Relaxed structures from a DFT study of these cases:
- the reaction MoF6 → MoF5* + F* at a full inhibitor layer of acetylacetone (enol) (bound by Hacac → C5H7O2* + H*; 0.7 per nm²) on amorphous SiO2 with 4.1 OH per nm²
- the reaction [C5H7O2]* + MoF6 → F* + [C5H7O2]MoF5* at a full inhibitor layer of acetylacetone (enol) (bound by Hacac → C5H7O2* + H*; 0.7 per nm²) on amorphous SiO2 with 4.1 OH per nm²
- the reaction O-H* + MoF6 → O-MoF5* + HF at a full inhibitor layer of acetylacetone (enol) (bound by Hacac → C5H7O2* + H*; 0.7 per nm²) on amorphous SiO2 with 4.1 OH per nm²
- MoF6 adsorbed on a full inhibitor layer of acetylacetone (enol) (bound by Hacac → C5H7O2* + H*; 0.7 per nm²) on amorphous SiO2 with 4.1 OH per nm²

They can include metastable forms and reference structures, such as a clean host or a free molecule. Learned potentials proposed many of the starting structures, and made any amorphous part.

A slab (C5F6H20MoO62Si29), relaxed in r2SCAN+rVV10 with the first 34 atoms held:
123
Lattice="12.0481 0 0 -0.1842 12.0409 0 0 0 27.5" pbc="T T F"
H 6.495 8.504 6
H 1.397 2.37 6.221
H 5.891 4.253 6.189
H 11.44 11.547 6.235
O 0.269 11.591 6.618
O 0.771 2.226 6.933
O 8.161 3.645 7.092
H 10.633 4.226 7.212
Si 6.606 3.958 7.436
Si 6.571 8.685 7.449
Si 0.771 0.764 7.654
O 7.192 10.182 7.743
H 2.94 4.14 7.884
Si 9.444 3.98 8.027
O 5.941 2.668 8.148
O 7.549 7.546 8.092
O 5.076 8.57 8.086
O 2.237 0.405 8.21
O 6.488 5.182 8.481
O 9.145 0.083 8.704
O 11.695 0.874 8.784
O 9.067 5.368 8.81
O 3.884 10.753 8.875
O 9.703 2.679 8.951
Si 7.654 6.183 8.968
Si 7.948 10.878 9
Si 3.326 0.06 9.347
Si 10.2 1.178 9.301
Si 4.285 9.267 9.312
O 8.806 9.659 9.647
O 2.968 8.441 9.835
O 6.863 11.426 10.101
O 5.329 9.28 10.562
O 2.308 11.819 10.685
Si 2.936 4.265 9.333
O 4.444 1.186 9.649
Si 5.319 2.543 9.647
O 2.71 5.831 9.619
O 1.788 3.351 10.03
O 4.354 3.795 9.958
O 7.347 6.402 10.542
Si 2.905 7.039 10.651
O 6.485 2.619 10.769
O 10.293 1.118 10.914
Si 9.171 9.487 11.233
O 4.344 6.951 11.405
O 11.718 3.26 11.484
Si 1.291 3.2 11.569
O 10.626 10.023 11.639
O 8.962 3.217 11.696
O 1.707 6.998 11.735
O 9.038 7.958 11.693
Si 7.056 11.501 11.705
Si 10.389 2.436 11.873
Si 5.051 8.342 11.876
Si 7.545 2.458 11.973
Si 7.722 7.053 11.965
Si 1.922 0.22 12.121
O 7.892 0.878 12.095
O 8.101 10.342 12.101
O 1.932 1.85 12.227
O 0.185 11.908 12.324
O 1.827 4.445 12.444
O 6.484 7.972 12.509
O 5.76 11.328 12.66
O 4.01 9.103 12.832
Si 11.213 10.817 12.919
Si 1.553 5.952 12.977
O 8.062 6.027 13.158
O 2.591 11.427 13.217
O 10.579 2.078 13.432
O 6.986 2.852 13.437
O 0.039 6.066 13.539
O 10.045 11.562 13.786
O -0.034 9.815 13.866
Si 3.242 10.079 13.877
O 2.641 6.227 14.142
Si 5.781 11.301 14.31
F 3.768 2.552 14.382
H 7.861 10.475 14.4
Si 10.09 0.978 14.504
H 2.653 7.135 14.481
O 2.182 9.149 14.635
Si 8.461 6.385 14.703
O 9.941 7.061 14.714
O 6.059 0.776 14.846
Si 7.12 2.001 14.83
O 7.005 10.355 14.832
Si 11.453 6.555 14.947
O 4.411 10.652 14.856
O 8.583 1.288 14.967
H 7.102 8.189 14.998
F 1.5 3.587 15.221
Si 0.607 9.298 15.276
O 7.389 7.362 15.406
F 1.923 1.115 15.55
O 8.514 5.006 15.576
O 0.332 7.715 15.583
H 11.945 0.958 15.754
O 10.993 1.059 15.851
H -0.065 4.609 15.935
H 9.405 4.814 15.912
Mo 2.901 2.642 15.971
O 11.308 5.292 15.982
O 10.959 9.686 16.02
O 6.765 2.952 16.074
H 7.255 3.795 16.063
F 3.75 4.179 16.407
O 1.306 10.214 16.55
F 4.123 1.583 16.797
H 8.624 9.506 16.917
H 8.807 11.259 17.004
C 10.624 10.207 17.124
C 9.17 10.308 17.411
F 1.975 2.715 17.563
C 0.859 10.702 17.685
C 11.584 10.706 18.027
H 2.594 11.883 17.976
H 8.973 10.313 18.482
C 1.935 11.237 18.558
H 2.55 10.404 18.907
H 11.27 11.146 18.961
H 1.535 11.776 19.413

A slab (C5F6H20MoO62Si29), relaxed in r2SCAN+rVV10 with the first 34 atoms held:
123
Lattice="12.0481 0 0 -0.1842 12.0409 0 0 0 27.5" pbc="T T F"
H 6.495 8.504 6
H 1.397 2.37 6.221
H 5.891 4.253 6.189
H 11.44 11.547 6.235
O 0.269 11.591 6.618
O 0.771 2.226 6.933
O 8.161 3.645 7.092
H 10.633 4.226 7.212
Si 6.606 3.958 7.436
Si 6.571 8.685 7.449
Si 0.771 0.764 7.654
O 7.192 10.182 7.743
H 2.94 4.14 7.884
Si 9.444 3.98 8.027
O 5.941 2.668 8.148
O 7.549 7.546 8.092
O 5.076 8.57 8.086
O 2.237 0.405 8.21
O 6.488 5.182 8.481
O 9.145 0.083 8.704
O 11.695 0.874 8.784
O 9.067 5.368 8.81
O 3.884 10.753 8.875
O 9.703 2.679 8.951
Si 7.654 6.183 8.968
Si 7.948 10.878 9
Si 3.326 0.06 9.347
Si 10.2 1.178 9.301
Si 4.285 9.267 9.312
O 8.806 9.659 9.647
O 2.968 8.441 9.835
O 6.863 11.426 10.101
O 5.329 9.28 10.562
O 2.308 11.819 10.685
Si 2.937 4.265 9.333
Si 5.321 2.542 9.648
O 2.714 5.831 9.617
O 4.445 1.185 9.651
O 1.789 3.354 10.034
O 4.355 3.794 9.959
O 7.348 6.404 10.542
Si 2.904 7.039 10.649
O 6.487 2.62 10.771
O 10.294 1.118 10.914
Si 9.171 9.487 11.232
O 4.343 6.952 11.406
O 11.722 3.257 11.493
Si 1.295 3.2 11.574
O 10.627 10.026 11.627
O 8.966 3.215 11.703
O 1.705 6.995 11.731
O 9.038 7.959 11.696
Si 7.056 11.501 11.704
Si 10.392 2.431 11.879
Si 5.049 8.343 11.877
Si 7.547 2.457 11.975
Si 7.722 7.054 11.965
Si 1.924 0.221 12.121
O 7.894 0.877 12.095
O 8.101 10.341 12.102
O 1.94 1.851 12.23
O 0.186 11.913 12.322
O 1.831 4.443 12.452
O 6.483 7.972 12.51
O 5.76 11.326 12.659
O 4.008 9.102 12.835
Si 11.215 10.817 12.909
Si 1.556 5.952 12.977
O 8.062 6.026 13.157
O 2.592 11.427 13.217
O 10.581 2.07 13.438
O 6.988 2.849 13.44
O 0.043 6.066 13.542
O -0.026 9.807 13.843
O 10.046 11.554 13.779
Si 3.242 10.08 13.879
O 2.645 6.236 14.14
Si 5.782 11.298 14.309
F 3.782 2.589 14.401
H 7.851 10.447 14.364
Si 10.092 0.966 14.506
H 2.651 7.145 14.478
O 2.182 9.157 14.647
Si 8.464 6.376 14.703
O 9.942 7.055 14.717
O 6.059 0.773 14.847
Si 7.124 1.994 14.832
O 7.008 10.352 14.826
Si 11.457 6.554 14.95
O 4.413 10.652 14.857
O 8.585 1.278 14.967
H 7.098 8.173 15.003
F 1.523 3.63 15.259
Si 0.597 9.302 15.265
O 7.391 7.349 15.412
F 1.906 1.14 15.502
O 8.52 4.995 15.571
O 0.335 7.718 15.583
H 11.949 0.951 15.747
O 10.997 1.036 15.852
H 9.412 4.801 15.905
Mo 2.903 2.635 15.983
H -0.043 4.625 15.958
O 11.315 5.293 15.987
O 10.939 9.679 15.982
O 6.768 2.943 16.077
H 7.257 3.786 16.067
F 3.77 4.143 16.485
O 1.268 10.243 16.539
F 4.1 1.532 16.789
H 8.715 11.03 16.893
H 8.64 9.279 16.991
C 10.593 10.105 17.122
C 9.135 10.158 17.405
F 1.959 2.666 17.567
C 0.813 10.635 17.707
C 11.543 10.553 18.062
H 2.428 11.955 18.068
H 8.931 10.255 18.469
C 1.869 11.18 18.596
H 2.586 10.387 18.824
H 11.222 10.909 19.029
H 1.458 11.581 19.519

A slab (C5F6H20MoO62Si29), relaxed in r2SCAN+rVV10 with the first 34 atoms held:
123
Lattice="12.0481 0 0 -0.1842 12.0409 0 0 0 27.5" pbc="T T F"
H 6.495 8.504 6
H 1.397 2.37 6.221
H 5.891 4.253 6.189
H 11.44 11.547 6.235
O 0.269 11.591 6.618
O 0.771 2.226 6.933
O 8.161 3.645 7.092
H 10.633 4.226 7.212
Si 6.606 3.958 7.436
Si 6.571 8.685 7.449
Si 0.771 0.764 7.654
O 7.192 10.182 7.743
H 2.94 4.14 7.884
Si 9.444 3.98 8.027
O 5.941 2.668 8.148
O 7.549 7.546 8.092
O 5.076 8.57 8.086
O 2.237 0.405 8.21
O 6.488 5.182 8.481
O 9.145 0.083 8.704
O 11.695 0.874 8.784
O 9.067 5.368 8.81
O 3.884 10.753 8.875
O 9.703 2.679 8.951
Si 7.654 6.183 8.968
Si 7.948 10.878 9
Si 3.326 0.06 9.347
Si 10.2 1.178 9.301
Si 4.285 9.267 9.312
O 8.806 9.659 9.647
O 2.968 8.441 9.835
O 6.863 11.426 10.101
O 5.329 9.28 10.562
O 2.308 11.819 10.685
Si 2.938 4.265 9.333
Si 5.321 2.542 9.647
O 2.714 5.831 9.618
O 4.444 1.185 9.651
O 1.789 3.354 10.034
O 4.355 3.794 9.959
O 7.348 6.404 10.542
Si 2.905 7.039 10.65
O 6.487 2.62 10.77
O 10.294 1.118 10.914
Si 9.171 9.487 11.232
O 4.343 6.952 11.408
O 11.721 3.257 11.491
Si 1.295 3.2 11.573
O 10.627 10.027 11.63
O 8.965 3.216 11.702
O 1.706 6.995 11.732
O 9.038 7.959 11.695
Si 7.056 11.501 11.704
Si 10.392 2.432 11.878
Si 5.05 8.343 11.877
Si 7.547 2.457 11.973
Si 7.722 7.054 11.965
Si 1.924 0.221 12.121
O 7.893 0.877 12.095
O 8.101 10.341 12.102
O 1.939 1.852 12.23
O 0.185 11.913 12.323
O 1.83 4.443 12.452
O 6.483 7.972 12.511
O 5.76 11.327 12.66
O 4.009 9.103 12.834
Si 11.214 10.818 12.911
Si 1.555 5.952 12.978
O 8.063 6.026 13.156
O 2.591 11.428 13.218
O 10.582 2.072 13.437
O 6.987 2.85 13.439
O 0.043 6.065 13.543
O -0.028 9.809 13.848
O 10.047 11.557 13.782
Si 3.242 10.081 13.878
O 2.644 6.234 14.141
Si 5.782 11.299 14.31
F 3.78 2.586 14.385
H 7.856 10.457 14.383
Si 10.091 0.97 14.506
H 2.653 7.143 14.477
O 2.182 9.156 14.645
Si 8.465 6.374 14.702
O 9.942 7.057 14.717
O 6.058 0.775 14.846
Si 7.123 1.996 14.83
O 7.006 10.353 14.83
O 4.412 10.654 14.857
O 8.585 1.282 14.968
Si 11.457 6.556 14.95
H 7.093 8.165 15.001
F 1.529 3.633 15.245
Si 0.599 9.303 15.266
O 7.39 7.344 15.413
F 1.907 1.147 15.51
O 8.524 4.992 15.567
O 0.335 7.719 15.583
H 11.948 0.955 15.749
O 10.995 1.044 15.853
H 9.415 4.803 15.905
Mo 2.91 2.644 15.972
H -0.046 4.626 15.959
O 11.314 5.296 15.989
O 10.941 9.677 15.989
O 6.764 2.946 16.075
H 7.256 3.788 16.066
F 3.784 4.152 16.456
O 1.273 10.245 16.536
F 4.108 1.544 16.778
H 8.626 9.341 16.948
H 8.738 11.097 16.951
C 10.596 10.125 17.122
C 9.139 10.186 17.407
F 1.976 2.693 17.561
C 0.818 10.658 17.698
H 2.453 11.96 18.035
C 11.547 10.59 18.052
H 8.939 10.23 18.476
C 1.877 11.21 18.58
H 2.578 10.412 18.836
H 11.228 10.964 19.013
H 1.465 11.642 19.488

A slab (C5H20O62Si29), relaxed in r2SCAN+rVV10 with the first 34 atoms held:
116
Lattice="12.0481 0 0 -0.1842 12.0409 0 0 0 27.5" pbc="T T F"
H 6.495 8.504 6
H 1.397 2.37 6.221
H 5.891 4.253 6.189
H 11.44 11.547 6.235
O 0.269 11.591 6.618
O 0.771 2.226 6.933
O 8.161 3.645 7.092
H 10.633 4.226 7.212
Si 6.606 3.958 7.436
Si 6.571 8.685 7.449
Si 0.771 0.764 7.654
O 7.192 10.182 7.743
H 2.94 4.14 7.884
Si 9.444 3.98 8.027
O 5.941 2.668 8.148
O 7.549 7.546 8.092
O 5.076 8.57 8.086
O 2.237 0.405 8.21
O 6.488 5.182 8.481
O 9.145 0.083 8.704
O 11.695 0.874 8.784
O 9.067 5.368 8.81
O 3.884 10.753 8.875
O 9.703 2.679 8.951
Si 7.654 6.183 8.968
Si 7.948 10.878 9
Si 3.326 0.06 9.347
Si 10.2 1.178 9.301
Si 4.285 9.267 9.312
O 8.806 9.659 9.647
O 2.968 8.441 9.835
O 6.863 11.426 10.101
O 5.329 9.28 10.562
O 2.308 11.819 10.685
Si 2.941 4.267 9.328
O 4.45 1.181 9.649
O 2.749 5.835 9.631
Si 5.323 2.539 9.651
O 1.77 3.359 9.989
O 4.348 3.785 9.964
O 7.321 6.421 10.536
Si 2.888 7.05 10.66
O 6.478 2.628 10.786
O 10.311 1.106 10.911
Si 9.206 9.482 11.226
O 11.67 3.304 11.414
Si 1.238 3.208 11.514
O 4.289 6.992 11.497
O 10.675 9.978 11.634
O 8.961 3.22 11.699
O 1.655 7.001 11.701
O 9.017 7.958 11.694
Si 7.094 11.503 11.702
Si 10.385 2.436 11.854
Si 5.015 8.4 11.907
Si 7.544 2.465 11.987
Si 7.683 7.081 11.959
Si 1.978 0.231 12.141
O 7.906 0.889 12.082
O 8.162 10.367 12.092
O 1.829 1.85 12.177
O 1.774 4.451 12.392
O 6.457 8.015 12.514
O 0.34 11.696 12.491
O 5.836 11.294 12.695
Si 1.484 5.951 12.934
O 3.958 9.166 12.856
Si 11.272 10.65 12.99
O 7.983 6.041 13.153
O 2.849 11.647 13.2
O 10.646 2.043 13.389
O 7.018 2.852 13.464
O -0.015 6.065 13.509
O 10.115 11.489 13.803
O 11.866 9.52 13.946
Si 3.339 10.257 13.895
H 3.433 6.216 14.011
O 2.487 6.271 14.165
Si 5.917 11.297 14.346
H 8.003 10.502 14.382
Si 10.192 0.934 14.468
Si 8.377 6.418 14.696
O 9.86 7.088 14.682
O 2.145 9.611 14.722
O 7.165 10.366 14.846
O 6.17 0.766 14.879
O 8.691 1.292 14.926
Si 7.219 1.996 14.854
Si 11.364 6.555 14.897
O 4.558 10.635 14.894
H 7.149 8.298 15.067
O 7.306 7.4 15.389
Si 0.698 9.224 15.354
O 8.444 5.057 15.589
O 0.218 7.683 15.594
O 11.192 1.037 15.743
H 11.665 0.217 15.929
H 11.877 4.583 15.889
H 9.35 4.854 15.882
O 11.198 5.262 15.9
O 6.914 2.919 16.126
H 7.343 3.794 16.084
O 11.725 10.328 16.24
H 9.172 10.31 16.895
O 1.679 9.029 16.973
C 11.203 10.067 17.428
H 9.916 11.754 17.554
C 9.867 10.667 17.661
C 1.148 8.908 18.114
C 11.87 9.318 18.363
H 9.483 10.412 18.645
H 2.023 7.238 19.041
H 3.017 8.684 19.09
C 1.995 8.321 19.19
H 11.42 9.15 19.329
H 1.606 8.528 20.184

A slab (C5H20O62Si29), relaxed in r2SCAN+rVV10 with the first 34 atoms held:
116
Lattice="12.0481 0 0 -0.1842 12.0409 0 0 0 27.5" pbc="T T F"
H 6.495 8.504 6
H 1.397 2.37 6.221
H 5.891 4.253 6.189
H 11.44 11.547 6.235
O 0.269 11.591 6.618
O 0.771 2.226 6.933
O 8.161 3.645 7.092
H 10.633 4.226 7.212
Si 6.606 3.958 7.436
Si 6.571 8.685 7.449
Si 0.771 0.764 7.654
O 7.192 10.182 7.743
H 2.94 4.14 7.884
Si 9.444 3.98 8.027
O 5.941 2.668 8.148
O 7.549 7.546 8.092
O 5.076 8.57 8.086
O 2.237 0.405 8.21
O 6.488 5.182 8.481
O 9.145 0.083 8.704
O 11.695 0.874 8.784
O 9.067 5.368 8.81
O 3.884 10.753 8.875
O 9.703 2.679 8.951
Si 7.654 6.183 8.968
Si 7.948 10.878 9
Si 3.326 0.06 9.347
Si 10.2 1.178 9.301
Si 4.285 9.267 9.312
O 8.806 9.659 9.647
O 2.968 8.441 9.835
O 6.863 11.426 10.101
O 5.329 9.28 10.562
O 2.308 11.819 10.685
Si 2.934 4.264 9.333
O 4.447 1.184 9.649
Si 5.32 2.542 9.648
O 2.721 5.834 9.607
O 1.78 3.368 10.043
O 4.351 3.791 9.958
O 7.353 6.405 10.544
Si 2.909 7.037 10.644
O 6.486 2.623 10.772
O 10.29 1.116 10.915
Si 9.173 9.489 11.229
O 4.348 6.949 11.401
O 11.719 3.248 11.51
Si 1.295 3.201 11.585
O 10.631 10.032 11.602
O 8.962 3.214 11.711
O 1.707 6.992 11.72
O 9.04 7.964 11.702
Si 7.054 11.502 11.705
Si 10.387 2.424 11.887
Si 5.049 8.341 11.876
Si 7.541 2.459 11.981
Si 7.725 7.056 11.967
Si 1.931 0.224 12.124
O 7.889 0.878 12.096
O 8.104 10.344 12.102
O 1.95 1.852 12.225
O 0.192 11.909 12.318
O 1.818 4.444 12.47
O 6.483 7.969 12.513
O 5.761 11.325 12.662
O 4.002 9.097 12.829
Si 11.225 10.806 12.891
Si 1.559 5.961 12.974
O 8.075 6.031 13.16
O 2.593 11.425 13.221
O 10.564 2.049 13.444
O 6.976 2.849 13.446
O 0.044 6.092 13.534
O -0.034 9.768 13.809
O 10.055 11.525 13.773
Si 3.244 10.078 13.878
O 2.636 6.258 14.141
H 7.842 10.436 14.335
Si 5.778 11.302 14.313
Si 10.069 0.928 14.49
H 2.64 7.173 14.464
O 2.184 9.156 14.649
Si 8.479 6.366 14.706
O 9.959 7.037 14.743
Si 7.104 1.988 14.835
O 7.015 10.366 14.829
O 6.032 0.776 14.855
O 8.563 1.252 14.947
O 4.419 10.633 14.858
Si 11.484 6.568 14.953
H 7.093 8.143 15.016
Si 0.593 9.315 15.242
O 7.407 7.329 15.429
O 8.549 4.978 15.565
O 0.359 7.728 15.594
O 11.028 0.913 15.807
H 9.442 4.788 15.889
O 11.381 5.294 15.989
O 10.927 9.633 15.966
O 6.823 2.926 16.104
H 7.293 3.777 16.067
H 0.132 4.779 16.116
O 1.223 10.37 16.443
H 10.748 1.458 16.543
H 8.625 10.815 16.877
H 8.697 9.079 17.069
C 10.583 10.06 17.106
C 9.131 10.014 17.426
C 0.764 10.804 17.591
H 2.315 0.355 17.788
C 11.521 10.605 18.004
C 1.778 11.548 18.38
H 8.943 10.148 18.489
H 2.647 10.91 18.552
H 11.202 10.972 18.967
H 1.379 11.899 19.329

A slab (C5H20O62Si29), relaxed in r2SCAN+rVV10 with the first 34 atoms held:
116
Lattice="12.0481 0 0 -0.1842 12.0409 0 0 0 27.5" pbc="T T F"
H 6.495 8.504 6
H 1.397 2.37 6.221
H 5.891 4.253 6.189
H 11.44 11.547 6.235
O 0.269 11.591 6.618
O 0.771 2.226 6.933
O 8.161 3.645 7.092
H 10.633 4.226 7.212
Si 6.606 3.958 7.436
Si 6.571 8.685 7.449
Si 0.771 0.764 7.654
O 7.192 10.182 7.743
H 2.94 4.14 7.884
Si 9.444 3.98 8.027
O 5.941 2.668 8.148
O 7.549 7.546 8.092
O 5.076 8.57 8.086
O 2.237 0.405 8.21
O 6.488 5.182 8.481
O 9.145 0.083 8.704
O 11.695 0.874 8.784
O 9.067 5.368 8.81
O 3.884 10.753 8.875
O 9.703 2.679 8.951
Si 7.654 6.183 8.968
Si 7.948 10.878 9
Si 3.326 0.06 9.347
Si 10.2 1.178 9.301
Si 4.285 9.267 9.312
O 8.806 9.659 9.647
O 2.968 8.441 9.835
O 6.863 11.426 10.101
O 5.329 9.28 10.562
O 2.308 11.819 10.685
Si 2.937 4.266 9.334
O 4.444 1.185 9.65
Si 5.322 2.542 9.649
O 2.719 5.834 9.61
O 1.786 3.366 10.043
O 4.354 3.794 9.957
O 7.353 6.404 10.544
Si 2.907 7.038 10.647
O 6.485 2.621 10.775
O 10.292 1.117 10.914
Si 9.171 9.487 11.23
O 4.345 6.95 11.404
O 11.719 3.253 11.499
Si 1.294 3.205 11.584
O 10.631 10.03 11.608
O 8.962 3.215 11.706
O 1.705 6.993 11.724
O 9.04 7.961 11.699
Si 7.056 11.5 11.706
Si 10.387 2.43 11.88
Si 5.05 8.341 11.875
Si 7.542 2.457 11.982
Si 7.725 7.055 11.968
Si 1.928 0.226 12.121
O 7.893 0.877 12.093
O 8.103 10.342 12.101
O 1.946 1.854 12.229
O 0.188 11.917 12.322
O 1.813 4.445 12.473
O 6.483 7.97 12.511
O 5.763 11.327 12.665
O 4.001 9.103 12.824
Si 11.217 10.813 12.892
Si 1.557 5.963 12.98
O 8.072 6.031 13.161
O 2.585 11.43 13.225
O 10.573 2.059 13.438
O 6.986 2.844 13.45
O 0.046 6.096 13.547
O -0.032 9.793 13.821
O 10.049 11.54 13.77
Si 3.245 10.081 13.875
O 2.641 6.259 14.141
Si 5.781 11.305 14.317
H 7.859 10.473 14.394
Si 10.074 0.949 14.493
H 2.649 7.173 14.464
O 2.184 9.157 14.644
Si 8.473 6.375 14.708
O 9.953 7.05 14.734
Si 7.113 1.987 14.843
O 7.009 10.363 14.838
O 6.035 0.778 14.858
O 8.567 1.24 14.949
O 4.417 10.637 14.855
Si 11.474 6.576 14.961
H 7.099 8.166 15.004
Si 0.598 9.321 15.246
O 7.402 7.348 15.419
O 8.535 4.992 15.572
O 0.347 7.741 15.6
H 11.923 0.943 15.74
O 10.973 1.021 15.85
H 9.421 4.792 15.912
O 11.353 5.318 16.007
O 10.932 9.673 15.975
O 6.821 2.927 16.105
H 7.297 3.776 16.077
H 0.093 4.802 16.189
O 1.242 10.362 16.455
H 8.645 9.258 16.98
H 8.707 11.016 16.977
C 10.595 10.101 17.117
C 9.143 10.118 17.429
C 0.801 10.751 17.632
H 2.498 0.166 17.892
C 11.551 10.594 18.03
H 8.961 10.159 18.502
C 1.849 11.399 18.461
H 2.641 10.676 18.669
H 11.24 10.95 19
H 1.447 11.783 19.395

A slab (C5F6H20MoO62Si29), relaxed in r2SCAN+rVV10 with the first 34 atoms held:
123
Lattice="12.0481 0 0 -0.1842 12.0409 0 0 0 27.5" pbc="T T F"
H 6.495 8.504 6
H 1.397 2.37 6.221
H 5.891 4.253 6.189
H 11.44 11.547 6.235
O 0.269 11.591 6.618
O 0.771 2.226 6.933
O 8.161 3.645 7.092
H 10.633 4.226 7.212
Si 6.606 3.958 7.436
Si 6.571 8.685 7.449
Si 0.771 0.764 7.654
O 7.192 10.182 7.743
H 2.94 4.14 7.884
Si 9.444 3.98 8.027
O 5.941 2.668 8.148
O 7.549 7.546 8.092
O 5.076 8.57 8.086
O 2.237 0.405 8.21
O 6.488 5.182 8.481
O 9.145 0.083 8.704
O 11.695 0.874 8.784
O 9.067 5.368 8.81
O 3.884 10.753 8.875
O 9.703 2.679 8.951
Si 7.654 6.183 8.968
Si 7.948 10.878 9
Si 3.326 0.06 9.347
Si 10.2 1.178 9.301
Si 4.285 9.267 9.312
O 8.806 9.659 9.647
O 2.968 8.441 9.835
O 6.863 11.426 10.101
O 5.329 9.28 10.562
O 2.308 11.819 10.685
Si 2.921 4.267 9.332
Si 5.309 2.549 9.645
O 2.709 5.837 9.598
O 4.447 1.185 9.65
O 1.773 3.368 10.046
O 4.341 3.796 9.954
O 7.364 6.408 10.545
Si 2.91 7.034 10.641
O 6.464 2.643 10.785
O 10.267 1.111 10.917
Si 9.186 9.497 11.228
O 4.36 6.936 11.379
O 11.717 3.23 11.516
Si 1.295 3.197 11.593
O 10.64 10.048 11.602
O 8.95 3.211 11.702
O 1.719 6.987 11.725
O 9.05 7.974 11.703
Si 7.047 11.487 11.703
Si 10.377 2.419 11.89
Si 5.053 8.328 11.867
Si 7.529 2.471 11.976
Si 7.739 7.06 11.968
Si 1.935 0.22 12.129
O 7.828 0.883 12.128
O 8.122 10.359 12.101
O 1.961 1.849 12.226
O 0.196 11.914 12.336
O 1.815 4.442 12.472
O 6.488 7.965 12.509
O 5.752 11.251 12.642
O 3.993 9.071 12.815
Si 11.23 10.805 12.905
Si 1.566 5.962 12.986
O 8.102 6.031 13.151
O 2.602 11.409 13.216
O 10.52 2.055 13.448
O 6.989 2.87 13.471
O 0.062 6.115 13.552
O -0.046 9.754 13.816
O 10.064 11.526 13.793
Si 3.229 10.046 13.867
O 2.662 6.252 14.139
Si 5.767 11.224 14.288
H 7.857 10.42 14.359
Si 10.1 0.928 14.518
H 2.649 7.164 14.472
O 2.17 9.123 14.627
Si 8.503 6.325 14.711
O 6.014 0.729 14.768
Si 7.12 1.887 14.755
O 9.986 6.947 14.791
O 7.018 10.334 14.832
O 4.413 10.58 14.852
O 8.561 1.214 14.959
Si 11.529 6.536 15.007
H 7.132 8.116 15.063
Si 0.589 9.321 15.257
O 7.426 7.279 15.441
O 8.566 4.913 15.529
O 0.362 7.741 15.628
O 11.041 0.951 15.825
H 7.721 4.517 15.769
O 11.525 5.279 16.039
O 10.964 9.67 16.008
O 6.773 2.788 16.108
H 10.859 1.704 16.409
H 0.315 4.995 16.41
O 1.271 10.413 16.392
H 9.772 3.956 16.491
H 8.696 10.891 16.867
F 9.928 3.181 17.013
C 10.654 10.157 17.14
H 8.772 9.181 17.248
C 9.21 10.151 17.489
C 0.847 10.908 17.532
H 2.342 0.513 17.613
F 5.189 1.271 17.555
F 4.952 3.819 17.791
Mo 6.364 2.648 17.907
C 11.617 10.727 17.99
F 7.736 1.434 18.111
C 1.875 11.706 18.242
F 7.446 4.065 18.338
H 2.779 11.109 18.375
H 9.04 10.404 18.533
H 11.318 11.152 18.935
H 1.702 0.026 19.203
F 6.011 2.38 19.698

A slab (C5F5H19MoO62Si29), relaxed in r2SCAN+rVV10 with the first 34 atoms held:
121
Lattice="12.0481 0 0 -0.1842 12.0409 0 0 0 27.5" pbc="T T F"
H 6.495 8.504 6
H 1.397 2.37 6.221
H 5.891 4.253 6.189
H 11.44 11.547 6.235
O 0.269 11.591 6.618
O 0.771 2.226 6.933
O 8.161 3.645 7.092
H 10.633 4.226 7.212
Si 6.606 3.958 7.436
Si 6.571 8.685 7.449
Si 0.771 0.764 7.654
O 7.192 10.182 7.743
H 2.94 4.14 7.884
Si 9.444 3.98 8.027
O 5.941 2.668 8.148
O 7.549 7.546 8.092
O 5.076 8.57 8.086
O 2.237 0.405 8.21
O 6.488 5.182 8.481
O 9.145 0.083 8.704
O 11.695 0.874 8.784
O 9.067 5.368 8.81
O 3.884 10.753 8.875
O 9.703 2.679 8.951
Si 7.654 6.183 8.968
Si 7.948 10.878 9
Si 3.326 0.06 9.347
Si 10.2 1.178 9.301
Si 4.285 9.267 9.312
O 8.806 9.659 9.647
O 2.968 8.441 9.835
O 6.863 11.426 10.101
O 5.329 9.28 10.562
O 2.308 11.819 10.685
Si 2.927 4.266 9.332
Si 5.313 2.547 9.643
O 2.72 5.836 9.601
O 4.448 1.184 9.651
O 1.776 3.37 10.045
O 4.344 3.792 9.958
O 7.343 6.431 10.53
Si 2.909 7.037 10.641
O 6.483 2.644 10.764
O 10.272 1.111 10.916
Si 9.165 9.494 11.233
O 4.347 6.948 11.4
O 11.716 3.235 11.508
Si 1.292 3.198 11.588
O 10.621 10.044 11.598
O 8.963 3.209 11.719
O 1.704 6.994 11.711
O 9.036 7.972 11.717
Si 7.038 11.503 11.706
Si 10.386 2.414 11.895
Si 5.057 8.333 11.88
Si 7.533 2.478 11.968
Si 7.737 7.041 11.964
Si 1.926 0.222 12.123
O 7.846 0.892 12.113
O 8.092 10.35 12.107
O 1.955 1.851 12.226
O 0.185 11.916 12.305
O 1.803 4.447 12.472
O 6.481 7.927 12.537
O 5.74 11.313 12.652
O 4.017 9.088 12.846
Si 11.229 10.806 12.887
Si 1.531 5.967 12.965
O 8.119 5.93 13.055
O 2.575 11.406 13.214
O 10.571 2.033 13.447
O 6.948 2.887 13.437
O 0.01 6.117 13.498
O -0.022 9.761 13.785
O 10.073 11.521 13.784
Si 3.229 10.065 13.883
O 2.595 6.267 14.147
H 7.744 10.297 14.246
Si 5.749 11.311 14.305
Si 10.082 0.92 14.503
H 2.585 7.185 14.464
Si 8.595 5.903 14.613
Si 7.122 1.95 14.746
O 2.174 9.136 14.651
O 5.98 0.817 14.802
O 9.917 6.835 14.831
O 8.544 1.224 14.905
O 7.013 10.46 14.854
O 4.391 10.655 14.86
O 8.983 4.379 15.023
Si 11.494 6.508 14.967
H 6.723 7.01 15.134
Si 0.568 9.302 15.235
H 9.84 4.299 15.469
O 7.382 6.443 15.541
O 0.322 7.717 15.581
O 10.977 0.943 15.851
O 10.906 9.632 15.926
O 11.561 5.212 15.971
O 6.902 2.846 16.129
H 0.381 4.853 16.168
O 1.2 10.342 16.444
H 10.624 1.477 16.571
H 8.576 10.734 16.742
H 8.692 9.029 17.094
C 10.548 10.048 17.07
F 9.155 2.609 17.45
C 9.095 10.005 17.371
C 0.729 10.767 17.594
H 2.296 0.299 17.833
F 7.127 1.03 17.942
Mo 7.352 2.87 17.892
F 7.665 4.667 17.981
C 11.479 10.575 17.985
H 8.885 10.226 18.415
C 1.734 11.491 18.409
F 5.635 3.134 18.471
H 2.59 10.839 18.595
H 11.147 10.937 18.946
H 1.32 11.84 19.351
F 7.906 2.686 19.65
